Relaxed crystal structures

Ce3BiO4 (P4/mmm), relaxed in r2SCAN:
{"group": "P4/mmm", "cell": {"a": 3.961, "c": 9.615}, "sites": [["Ce", "1a", 0, 0, 0], ["Ce", "2h", 0.5, 0.5, 0.2638], ["Bi", "1b", 0, 0, 0.5], ["O", "4i", 0, 0.5, 0.1473]]}

NaCd3O4 (Cmmm), relaxed in r2SCAN:
{"group": "Cmmm", "cell": {"a": 6.578, "b": 9.413, "c": 3.288}, "sites": [["Na", "2a", 0, 0, 0], ["Cd", "2b", 0.5, 0, 0], ["Cd", "4f", 0.25, 0.25, 0.5], ["O", "4h", 0.2647, 0, 0.5], ["O", "4i", 0, 0.2504, 0]]}

NaCd3O4 (Pm-3m), relaxed in r2SCAN:
{"group": "Pm-3m", "cell": {"a": 4.641}, "sites": [["Na", "1a", 0, 0, 0], ["Cd", "3c", 0, 0.5, 0.5], ["O", "1b", 0.5, 0.5, 0.5], ["O", "3d", 0.5, 0, 0]]}
